Relaxed structures: Pnma LaYO3(100) on Fd-3m ZnCr2O4(110)

1 cell of LaYO3(100) on 1 of ZnCr2O4(110), with [001] along [1-10]; the film is strained by +0.5% and −2.9% in the plane and +0.9% along its normal. The learned potential PET-MAD placed the film on the substrate, for up to three pairs of terminations. DFT then relaxed up to 6 Å on each side of the interface, with the rest of the substrate held and the rest of the film rigid, and the same atoms of each slab alone.

The interface (28 Cr, 12 La, 92 O, 12 Y and 14 Zn atoms), relaxed in r2SCAN+rVV10:
158
Lattice="5.899 0 0 0 8.2434 0 0 0 51.84" pbc="T T F"
O 0.013 5.864 6.601
O 0.001 2.295 7.003
Cr 0.004 4.18 7.035
Zn 0.002 7.149 8.02
O 1.529 0.111 8.335
O 4.374 0.111 8.333
Cr 1.342 1.935 8.41
Cr 4.558 1.937 8.406
O 1.392 3.936 8.375
O 4.508 3.94 8.37
Zn 2.95 4.939 8.625
O 2.952 1.991 9.516
Cr 2.953 8.187 9.599
O 5.898 2.176 9.777
Cr 0 4.127 9.864
O 0 6.064 9.902
O 2.95 6.27 9.92
Zn 2.949 3.043 11.233
O 1.643 8.156 11.241
O 4.256 8.156 11.241
Zn 0 0.934 11.309
O 1.359 4.211 11.274
O 4.539 4.211 11.273
Cr 1.462 6.216 11.257
Cr 4.438 6.215 11.257
O 0 6.109 12.584
O 2.95 6.256 12.584
Cr 2.95 0 12.725
Cr 0 4.122 12.725
O 2.95 1.987 12.865
O 0 2.135 12.865
O 1.615 0.074 14.2
O 4.284 0.074 14.2
Cr 1.475 2.061 14.2
Cr 4.424 2.061 14.2
O 1.334 4.048 14.2
O 4.565 4.048 14.2
Zn 2.95 5.152 14.2
Zn 0 7.213 14.2
O 2.95 1.987 15.534
O 0 2.135 15.534
Cr 2.95 0 15.674
Cr 0 4.122 15.674
O 0 6.109 15.815
O 2.95 6.256 15.815
Zn 0 1.03 17.149
Zn 2.95 3.091 17.149
O 1.334 4.196 17.149
O 4.565 4.196 17.149
Cr 1.475 6.183 17.149
Cr 4.424 6.183 17.149
O 1.615 8.17 17.149
O 4.284 8.17 17.149
O 0 6.109 18.483
O 2.95 6.256 18.483
Cr 2.95 0 18.624
Cr 0 4.122 18.624
O 2.95 1.987 18.764
O 0 2.135 18.764
O 1.615 0.074 20.099
O 4.284 0.074 20.099
Cr 1.475 2.061 20.099
Cr 4.424 2.061 20.099
O 1.334 4.048 20.099
O 4.565 4.048 20.099
Zn 2.95 5.152 20.099
Zn 0 7.213 20.099
O 2.95 1.987 21.433
O 0 2.135 21.433
Cr 2.95 0 21.573
Cr 0 4.122 21.573
O 0 6.109 21.714
O 2.95 6.256 21.714
Zn 5.898 1.009 23.046
Zn 2.943 3.08 23.045
O 1.341 4.195 23.016
O 4.544 4.197 23.007
Cr 1.482 6.189 23.043
Cr 4.415 6.19 23.044
O 1.63 8.168 23.073
O 4.272 8.166 23.065
O 0 6.096 24.325
Cr 5.885 4.115 24.427
O 2.947 6.267 24.428
Cr 2.95 0.01 24.608
O 2.929 2.002 24.681
O 5.872 2.136 24.66
Zn 0.064 7.311 25.826
O 1.324 4.084 25.88
O 4.532 4.087 25.884
O 1.628 0.13 26.034
O 4.332 0.141 26.032
Cr 1.477 2.058 25.994
Cr 4.373 2.102 25.989
Zn 2.943 5.262 26.118
O 5.845 2.202 27.248
Cr 0.007 4.264 27.21
O 5.7 6.166 27.39
O 2.89 2.193 27.562
O 2.915 5.684 28.048
La 3.905 8.013 28.398
Y 0.985 1.926 29.133
O 0.245 4.085 29.089
Y 1.021 6.178 29.198
La 3.748 3.911 29.458
O 1.837 8.191 29.503
O 4.958 1.506 30.093
O 5.128 6.825 30.342
O 2.141 2.545 30.94
O 2.156 5.506 31.004
O 4.697 4.018 31.746
La 0.924 8.134 31.874
Y 3.957 1.923 32.11
Y 3.968 6.113 32.112
La 1.07 4.034 32.469
O 3.147 8.148 32.57
O 5.768 1.394 33.328
O 5.763 6.656 33.333
O 2.817 2.531 34.019
O 2.815 5.514 34.019
O 0.203 4.023 34.824
La 4.033 8.145 34.891
Y 1 1.961 35.206
Y 0.998 6.085 35.208
La 3.864 4.023 35.524
O 1.795 8.145 35.59
O 5.078 1.395 36.393
O 5.083 6.654 36.398
O 2.13 2.529 37.085
O 2.131 5.517 37.086
O 4.744 4.023 37.891
La 0.915 8.145 37.957
Y 3.948 1.962 38.272
Y 3.949 6.084 38.275
La 1.083 4.023 38.59
O 3.153 8.145 38.657
O 5.768 1.394 39.459
O 5.763 6.656 39.465
O 2.817 2.531 40.151
O 2.815 5.514 40.15
O 0.242 4.024 41.025
La 4.022 8.144 40.983
Y 1.026 1.952 41.36
Y 1.024 6.094 41.362
La 3.831 4.023 41.695
O 1.803 8.145 41.78
O 5.02 1.451 42.448
O 5.02 6.591 42.45
O 2.25 2.545 43.188
O 2.249 5.503 43.192
O 4.593 4.022 44.128
La 1.078 8.144 44.239
Y 4.115 1.858 44.341
Y 4.115 6.185 44.343
La 0.949 4.022 44.593
O 3.255 8.143 44.824
O 0.222 1.821 45.227
O 0.221 6.22 45.23

The strained slab of Pnma LaYO3(100) alone (12 La, 36 O and 12 Y atoms), relaxed in r2SCAN+rVV10:
60
Lattice="5.899 0 0 0 8.2434 0 0 0 30.24" pbc="T T F"
O 3.09 2.132 6.64
O 3.09 5.957 6.642
O 0.232 4.045 7.02
La 3.818 8.167 7.284
Y 1.086 2.093 7.506
Y 1.086 5.996 7.508
La 3.948 4.044 7.646
O 1.538 8.167 7.683
O 5.129 1.42 8.673
O 5.129 6.672 8.675
O 2.013 2.491 9.394
O 2.01 5.602 9.397
O 4.679 4.046 10.098
La 0.812 8.166 10.157
Y 3.904 1.996 10.502
Y 3.903 6.095 10.503
O 3.119 8.168 10.79
La 1.004 4.045 10.876
O 5.694 1.417 11.708
O 5.689 6.678 11.713
O 2.744 2.554 12.399
O 2.741 5.537 12.398
O 0.13 4.046 13.204
La 3.959 8.168 13.271
Y 0.926 1.984 13.586
Y 0.924 6.108 13.588
La 3.791 4.046 13.904
O 1.721 8.168 13.97
O 5.005 1.418 14.773
O 5.01 6.677 14.778
O 2.056 2.552 15.465
O 2.058 5.539 15.466
O 4.671 4.046 16.271
La 0.842 8.167 16.337
Y 3.874 1.985 16.652
Y 3.876 6.106 16.655
La 1.01 4.046 16.97
O 3.079 8.168 17.037
O 5.694 1.417 17.839
O 5.689 6.678 17.845
O 2.744 2.554 18.531
O 2.741 5.537 18.53
O 0.169 4.046 19.405
La 3.949 8.167 19.363
Y 0.952 1.974 19.74
Y 0.95 6.117 19.742
La 3.757 4.046 20.075
O 1.729 8.167 20.16
O 4.946 1.474 20.828
O 4.946 6.613 20.83
O 2.176 2.568 21.568
O 2.175 5.526 21.572
O 4.519 4.044 22.508
La 1.005 8.166 22.619
Y 4.041 1.881 22.721
Y 4.042 6.208 22.723
La 0.876 4.045 22.973
O 3.181 8.166 23.204
O 0.148 1.843 23.607
O 0.148 6.243 23.61
